Relaxed structures from a DFT study of a Si dangling bond (backed by three Si) near the interface of Al-doped HfO2/SiO2 on Si(001)

They can include metastable forms and reference structures, such as a clean host or a free molecule. Learned potentials proposed many of the starting structures, and made any amorphous part.

A periodic cell (Al8H7Hf60O260Si244, net moment 1 μB), relaxed in HSE06:
579
Lattice="10.8885 10.8885 0 -10.8885 10.8885 0 1.0586 -0.7859 38.2747" pbc="T T T"
O -7.901 13.684 0.15
O 2.986 13.682 0.153
Si -1.481 9.182 0.295
Si -1.48 20.066 0.288
Si -8.912 12.437 0.408
Si 1.97 12.439 0.407
Si -0.919 4.246 0.474
Si 1.237 6.489 0.544
Si -0.926 15.128 0.48
Si 1.23 17.373 0.536
Si -3.624 6.918 0.565
Si -4.418 11.643 0.58
Si 6.462 11.633 0.564
Si -3.618 17.795 0.558
Si -6.068 9.926 0.66
Si 4.81 9.929 0.695
Si -6.778 14.731 0.672
Si 4.112 14.729 0.668
Si 0.239 2.6 1.675
Si 0.108 8.123 1.747
Si -2.559 10.764 1.707
Si 8.323 10.76 1.693
Si 0.24 13.491 1.681
Si 0.112 19.013 1.743
Si -2.467 5.358 1.848
Si -5.191 8.116 1.838
Si 5.685 8.097 1.82
Si -7.885 10.845 1.798
Si 2.986 10.838 1.797
Si 5.653 13.455 1.848
Si 2.881 16.305 1.85
Si 2.876 5.411 1.859
Si -5.235 13.462 1.857
Si -2.465 16.246 1.856
Si -1.167 1.262 3.021
Si -1.161 12.154 3.031
Si -3.86 3.979 3.131
Si -6.609 6.773 3.147
Si -9.331 9.465 3.055
Si 1.551 9.46 3.062
Si -3.858 14.871 3.14
Si 1.542 3.965 3.156
Si -1.168 6.76 3.208
Si 4.275 6.768 3.15
Si -3.822 9.426 3.215
Si 7.053 9.425 3.193
Si 4.27 12.178 3.249
Si 1.546 14.861 3.152
Si -1.163 17.652 3.208
Si -6.617 12.183 3.26
Si -10.689 10.821 4.43
Si 0.201 10.822 4.438
Si -2.487 2.626 4.46
Si -5.236 5.371 4.469
Si 0.205 5.36 4.506
Si -7.982 8.128 4.478
Si 2.905 8.128 4.48
Si -5.221 10.8 4.539
Si 5.663 10.795 4.528
Si -2.484 13.517 4.466
Si -5.237 16.26 4.474
Si 0.209 16.252 4.506
Si -2.51 8.082 4.587
Si -7.986 13.551 4.559
Si 2.904 13.554 4.554
Si -2.514 18.973 4.576
Si 1.572 6.736 5.838
Si 9.756 9.473 5.846
Si -3.858 12.187 5.849
Si 7.027 12.182 5.841
Si 1.573 17.627 5.838
Si 1.532 1.28 5.859
Si -1.165 4.004 5.853
Si 4.293 4.033 5.854
Si -3.9 6.715 5.885
Si 6.99 6.718 5.883
Si -6.618 9.457 5.872
Si -1.129 9.472 5.853
Si 4.271 9.457 5.871
Si 1.537 12.172 5.859
Si -1.161 14.896 5.855
Si 4.295 14.922 5.852
Si 0.192 2.653 7.222
Si -2.525 5.358 7.23
Si 2.94 5.395 7.199
Si -5.263 8.09 7.23
Si 0.209 8.093 7.201
Si 5.626 8.091 7.229
Si -7.979 10.824 7.226
Si -2.502 10.827 7.197
Si 2.911 10.825 7.226
Si 8.385 10.827 7.192
Si 0.194 13.542 7.222
Si 5.654 13.548 7.194
Si -5.235 13.55 7.198
Si -2.524 16.25 7.23
Si 2.942 16.284 7.198
Si 0.207 18.983 7.197
Si 1.58 4.032 8.545
Si -3.878 9.48 8.547
Si 7.011 9.481 8.546
Si 1.581 14.922 8.545
Si -1.171 1.286 8.569
Si -3.895 4.004 8.579
Si -6.618 6.735 8.589
Si -1.158 6.748 8.574
Si 4.27 6.735 8.588
Si -9.347 9.45 8.568
Si 1.544 9.45 8.568
Si -6.599 12.199 8.567
Si -1.169 12.176 8.57
Si 4.291 12.199 8.566
Si -3.893 14.895 8.58
Si -1.158 17.639 8.574
Si 0.173 -0.084 9.925
Si -2.539 2.629 9.919
Si 2.923 2.677 9.92
Si -5.251 5.374 9.933
Si 0.236 5.392 9.914
Si 5.638 5.375 9.934
Si -7.989 8.102 9.921
Si -2.534 8.13 9.919
Si 2.901 8.102 9.922
Si 8.355 8.131 9.919
Si -5.221 10.843 9.925
Si 0.175 10.805 9.926
Si 5.668 10.844 9.924
Si -2.539 13.519 9.92
Si 2.925 13.565 9.92
Si 0.236 16.282 9.914
Si 1.549 1.288 11.234
Si -1.142 3.995 11.199
Si -6.613 9.472 11.225
Si 4.276 9.473 11.226
Si 1.55 12.176 11.235
Si -1.141 14.884 11.199
Si 4.286 4.019 11.306
Si -3.909 6.778 11.257
Si 1.566 6.763 11.32
Si 6.98 6.779 11.257
Si -1.203 9.487 11.325
Si 9.685 9.487 11.325
Si -3.869 12.184 11.34
Si 7.019 12.184 11.341
Si 4.286 14.907 11.306
Si 1.566 17.652 11.32
Si -2.476 5.397 12.492
Si -2.476 16.286 12.492
Si 0.16 2.611 12.58
Si -5.308 8.129 12.622
Si 5.581 8.129 12.623
Si -7.945 10.846 12.571
Si 2.944 10.846 12.571
Si 0.161 13.5 12.58
Si 2.958 5.407 12.667
Si 0.174 8.134 12.662
Si -5.234 13.56 12.681
Si 5.655 13.56 12.682
Si 2.958 16.295 12.667
Si 0.174 19.023 12.662
Si -2.547 10.824 12.764
Si 8.342 10.824 12.764
Si 1.544 3.992 13.865
Si -3.842 4.132 13.901
Si -1.202 6.732 13.949
Si -9.315 9.517 13.947
Si 1.574 9.518 13.947
Si 1.544 14.881 13.865
Si -3.842 15.021 13.9
Si -1.203 17.621 13.949
Si -6.604 12.168 14
Si 4.284 12.168 14.001
Si -1.163 1.323 14.103
Si -6.592 6.757 14.087
Si 4.297 6.757 14.087
Si -3.988 9.451 14.063
Si 6.9 9.451 14.064
Si -1.163 12.212 14.102
Si -3.011 7.628 15.139
Si 7.878 7.628 15.14
Si 2.733 2.518 15.223
Si -0.007 5.123 15.176
Si -4.671 5.902 15.203
Si 6.217 5.902 15.203
Si 2.733 13.407 15.223
Si -0.008 16.011 15.175
Si 0.579 0.254 15.323
Si -2.312 3.041 15.274
Si -7.862 8.32 15.336
Si 3.027 8.32 15.336
Si 0.579 11.142 15.323
Si -2.312 13.929 15.273
Si -5.634 10.535 15.417
Si 5.255 10.535 15.418
O -1.131 4.077 15.726
O -1.131 14.965 15.725
O 1.635 1.418 15.751
O -6.747 9.406 15.821
O 4.141 9.407 15.822
O 1.634 12.307 15.751
H 3.344 3.182 16.4
H 3.344 14.07 16.401
O 0.8 5.637 16.484
H -2.656 7.955 16.538
H 8.233 7.954 16.539
O 0.8 16.525 16.484
O 2.256 7.787 16.677
O -3.102 13.567 16.656
O 7.787 13.568 16.657
O 2.256 18.675 16.677
O -4.774 5.433 16.771
O 6.114 5.433 16.771
O 0.251 10.449 16.768
O 11.14 10.449 16.768
O -5.209 11.163 16.847
O 5.679 11.164 16.847
Si 1.173 6.865 17.446
Si 1.173 17.753 17.445
O -1.205 1.422 17.82
O -0.192 7.643 17.806
O -1.206 12.311 17.82
O -0.192 18.531 17.805
Si -0.393 10.972 18.143
Si 10.496 10.972 18.143
Si -2.613 13.034 18.1
Si 8.276 13.034 18.1
O 4.028 5.148 18.234
O 4.029 16.036 18.233
Si -5.312 5.595 18.271
Si 5.575 5.595 18.271
Si -4.901 10.999 18.432
Si 5.988 11 18.433
O -4.362 9.512 18.713
O 6.526 9.512 18.713
O -1.37 9.811 18.68
O 9.518 9.811 18.679
O -3.704 12.048 18.708
O 7.185 12.048 18.709
O 1.768 6.303 18.83
O -5.181 7.101 18.816
O 5.707 7.101 18.814
O 1.768 17.191 18.829
O -2.613 7.575 18.97
O 8.275 7.575 18.97
Si -1.145 8.233 18.958
Si -1.145 19.121 18.957
O -2.364 3.284 19.219
O -2.366 14.173 19.218
O 0.651 0.42 19.348
O 0.65 11.309 19.348
O -4.545 15.532 19.31
O 6.346 15.532 19.309
Si 2.907 5.306 19.376
Si -4.085 8.109 19.432
Si 6.803 8.11 19.431
O -6.108 11.344 19.432
O 4.78 11.346 19.432
Si 2.908 16.193 19.375
O 2.26 3.85 19.709
O 2.261 14.737 19.708
Si -3.334 4.108 20.208
Si -3.335 14.996 20.207
O -0.455 8.074 20.407
O -0.455 18.963 20.406
O 3.565 5.92 20.72
O 3.565 16.808 20.719
O -2.408 5.315 20.802
O -2.41 16.203 20.802
Si 0.238 0.76 20.877
Si 0.238 11.649 20.877
O -4.147 8.176 21.044
O 6.741 8.177 21.043
O -1.39 11.873 20.955
O 9.499 11.873 20.954
Si 2.238 3.105 21.141
Si 2.238 13.993 21.141
O 0.93 2.146 21.339
O -4.069 11.101 21.32
O 6.819 11.101 21.319
O 0.93 13.035 21.338
Hf -6.059 11.61 21.401
Hf 4.83 11.61 21.401
O -7.337 13.145 21.439
O 3.551 13.144 21.441
O -3.982 14.144 21.44
O 6.907 14.145 21.44
O 0.607 10.41 21.853
Si -2.608 11.349 21.855
Si 8.281 11.349 21.854
O 0.607 21.298 21.853
Si -1.813 5.684 22.245
O 1.88 7.908 22.197
Hf -0.029 8.583 22.22
O -7.072 10.184 22.214
O 3.819 10.183 22.214
Si -1.814 16.572 22.244
O 1.879 18.796 22.196
Hf -0.03 19.471 22.219
O 2.073 4.287 22.271
O 2.072 15.176 22.269
O -0.261 5.438 22.53
Hf 2.958 6.33 22.525
Al -3.301 8.479 22.489
Al 7.587 8.479 22.489
O -2.079 9.865 22.512
O 8.809 9.865 22.512
O -0.263 16.325 22.529
Hf 2.956 17.219 22.524
O -1.947 7.301 22.641
O -1.949 18.189 22.64
O -2.786 12.219 23.234
O 8.104 12.22 23.232
O -2.735 4.809 23.285
O -2.737 15.696 23.284
O -5.61 12.434 23.398
O 5.279 12.434 23.398
Hf -4.103 13.844 23.401
Hf 6.787 13.845 23.402
O -6.722 7.561 23.508
O 4.168 7.56 23.509
Al 0.823 4.453 23.573
Al 0.822 15.341 23.572
Hf -8.006 9.346 23.663
Hf 2.885 9.345 23.663
O -3.96 8.885 24.074
O 6.928 8.885 24.073
O 0.765 8.784 24.243
O 0.762 19.672 24.242
O 1.871 5.772 24.28
O -5.753 14.721 24.341
O 5.136 14.721 24.34
O 1.87 16.66 24.279
O -0.505 3.762 24.605
O -0.506 14.648 24.602
O 2.009 3.189 24.678
Hf -2.367 10.598 24.682
Hf 8.521 10.6 24.68
O -8.206 11.254 24.675
O 2.685 11.253 24.674
O -0.606 11.476 24.677
O 10.282 11.478 24.678
O 2.008 14.077 24.675
Hf -7.043 13.037 24.785
Hf 3.846 13.038 24.783
Hf -5.352 7.847 25.24
Hf 5.538 7.846 25.242
Hf -2.156 5.042 25.257
O -3.969 6.124 25.304
O 6.919 6.123 25.304
Hf -2.156 15.928 25.255
O -6.948 9.206 25.434
O 3.943 9.205 25.435
O -3.37 14.256 25.381
O 7.521 14.257 25.381
Hf 0.323 2.081 25.465
Hf 0.323 12.968 25.463
O -0.716 6.273 25.804
O -0.715 17.16 25.798
O 4.292 6.2 25.926
O -3.307 11.688 25.898
O 7.58 11.689 25.896
O 4.291 17.089 25.924
Hf 0.13 8.122 26.03
O -1.608 9.27 26.036
O 9.278 9.271 26.033
Hf 0.126 19.011 26.029
Hf 2.468 5.157 26.086
Hf 2.467 16.046 26.084
Hf 5.703 4.687 26.158
Hf 5.703 15.576 26.158
O -6.437 12.131 26.479
O 4.452 12.132 26.477
O 3.857 3.712 26.634
O 3.857 14.601 26.631
Hf -7.904 10.63 26.727
Hf 2.986 10.63 26.726
O 1.613 1.439 26.866
O 1.614 12.327 26.864
O 1.531 6.748 27.017
O -4.636 8.437 27.02
O 6.258 8.437 27.023
O 1.527 17.636 27.016
O 1.436 9.285 27.124
O 1.433 20.173 27.123
O -0.807 2.197 27.191
O 0.956 4.236 27.158
Hf -2.82 13.097 27.204
O -0.806 13.083 27.19
Hf 8.068 13.097 27.203
O 0.956 15.122 27.154
O -2.224 4.602 27.359
O -2.223 15.488 27.356
O -4.635 14.087 27.599
O 6.253 14.088 27.596
O -4.789 5.804 27.921
O 6.1 5.803 27.921
O -0.863 7.657 27.89
O -0.874 18.542 27.884
Hf -0.48 5.625 28.011
Hf 8.728 9.247 28.047
Hf -0.48 16.512 28.006
Hf -2.152 9.251 28.05
O -7.068 9.046 28.236
O 3.823 9.044 28.237
Hf -6.457 13.229 28.345
Hf 4.432 13.228 28.343
O -2.944 11.211 28.357
O 7.943 11.211 28.355
Hf 0.985 2.574 28.518
Hf 0.984 13.46 28.516
O -7.795 11.614 28.625
O 3.094 11.612 28.623
Hf -5.281 7.639 28.739
Hf 5.606 7.637 28.741
Hf 2.031 7.939 28.666
Hf 2.03 18.828 28.664
O 3.609 6.575 29.034
O 3.608 17.465 29.03
O 2.779 3.359 29.123
O -0.664 9.992 29.077
O 10.217 9.983 29.077
O 2.778 14.246 29.119
Hf -3.789 4.665 29.205
Hf -3.791 15.551 29.206
O -3.247 8.218 29.337
O 7.638 8.217 29.34
O -2.937 13.665 29.441
O 7.951 13.667 29.439
O -0.059 4.052 29.49
O -5.466 11.781 29.512
O 5.422 11.781 29.51
O -0.062 14.94 29.484
O 0.773 6.536 29.614
O 0.768 17.425 29.608
O 5.214 3.849 29.838
O -1.972 5.729 29.773
O 5.214 14.739 29.834
O -1.974 16.615 29.772
Hf -7.036 10.285 29.942
Hf 3.853 10.285 29.942
O -9.018 9.434 30.141
O 1.872 9.434 30.143
Hf -3.484 11.911 30.103
Hf 7.404 11.913 30.101
Hf 3.601 4.987 30.24
Hf 3.6 15.874 30.232
O 0.84 1.494 30.316
O 0.845 12.385 30.317
O -4.43 6.285 30.454
O 6.454 6.282 30.454
O -5.832 8.649 30.488
O 5.055 8.647 30.492
Al -2.8 7.067 30.74
Al 8.084 7.064 30.741
Hf 0.071 10.454 30.779
Hf 10.955 10.451 30.776
Hf 0.054 5.319 31.058
Hf 0.044 16.208 31.051
O -1.97 11.043 31.165
O 8.917 11.046 31.163
O 1.978 4.819 31.473
O 1.973 15.709 31.464
O 4.042 6.121 31.831
O -7.064 10.784 31.831
O 3.823 10.786 31.831
O 6.562 11.169 31.848
O 4.045 17.003 31.824
Al 1.225 2.183 31.933
O -4.323 11.169 31.852
Al 1.228 13.076 31.933
O -1.398 6.606 32.037
O -3.393 8.224 32.005
O 7.492 8.221 32.006
O -1.409 17.49 32.035
O -0.771 9.145 32.244
O 10.107 9.144 32.24
Hf -5.444 7.592 32.27
Hf 5.443 7.594 32.276
O 0.001 3.45 32.389
O -0.004 14.337 32.381
O 0.933 17.925 32.535
O 0.945 7.032 32.552
O 0.581 0.645 32.652
O 2.768 2.453 32.656
Si -5.733 10.868 32.696
Si 5.154 10.87 32.694
O 0.584 11.539 32.653
O 2.771 13.351 32.658
Hf -2.914 9.994 32.769
Hf 7.971 9.994 32.765
Si -0.491 7.682 32.91
Si -0.503 18.568 32.904
O -4.602 6.032 33.225
O 6.284 6.026 33.224
O -3.599 14.32 33.169
O 7.303 14.33 33.166
Hf 2.57 6.003 33.284
O -5.201 9.447 33.261
O 5.689 9.45 33.261
Hf 2.557 16.893 33.263
O -7.356 7.976 33.376
O 3.545 7.975 33.401
O -5.767 12.25 33.507
O 5.123 12.25 33.506
O 4.694 3.905 33.553
O -1.713 12.301 33.629
O 9.176 12.306 33.626
O 4.709 14.791 33.55
Si 3.95 2.464 33.733
Si 3.956 13.357 33.733
Si -4.692 15.426 33.771
Si 6.206 15.431 33.77
Si 0.072 14.596 34.048
Si -0.192 0.927 34.057
Si 0.083 3.702 34.057
Si -0.188 11.818 34.058
O 1.088 4.896 34.241
Si -2.581 13.601 34.235
Si 8.313 13.607 34.235
O 1.066 15.799 34.225
O -0.756 7.966 34.504
O -0.772 18.849 34.497
O -1.448 3.843 34.594
O -1.459 14.731 34.586
O 0.539 2.237 34.667
Si -7.672 8.835 34.728
O -7.383 10.421 34.687
O -3.266 10.414 34.694
O 3.508 10.426 34.689
O 7.621 10.418 34.688
O 0.536 13.135 34.664
Si 3.233 8.838 34.752
O 3.494 5.866 35.038
O 1.649 8.614 35.015
O -0.2 10.523 34.996
O 10.671 10.52 34.994
O 3.476 16.731 35.014
O 1.631 19.507 34.984
O 3.514 2.09 35.259
O -4.267 4.572 35.315
O 3.52 12.984 35.26
O -4.279 15.455 35.317
Si 0.146 8.988 35.447
O 7.504 12.933 35.446
Si 0.133 19.872 35.438
O -3.382 12.929 35.452
Si -3.799 11.402 35.861
Si 7.089 11.406 35.856
Si -6.993 11.507 35.863
Si 3.897 11.513 35.865
O -6.852 8.197 35.957
O 4.069 8.224 35.989
O -5.406 11.347 36.165
O 5.484 11.346 36.168
Si 3.906 17.508 36.339
Si 3.934 6.644 36.362
Si -4.511 4.945 36.842
Si 6.387 4.947 36.844
O -5.575 6.144 36.956
O 5.348 6.168 36.968
O -0.026 8.88 37.037
O -0.026 19.759 37.029
O -7.964 11.125 37.116
O 2.919 11.133 37.113
O 7.856 11.109 37.247
O -3.038 11.104 37.256
H -0.515 2.913 37.533
O -3.131 5.418 37.494
O 2.838 6.504 37.522
H -5.293 8.822 37.521
H -0.525 13.791 37.542
O -3.109 16.285 37.486
O 2.808 17.379 37.498
O -5.049 14.532 37.594
O 5.845 14.521 37.587
O 1.255 4.571 38.262
O -1.509 7.23 38.266
O 1.247 15.451 38.266
O -1.508 18.113 38.265
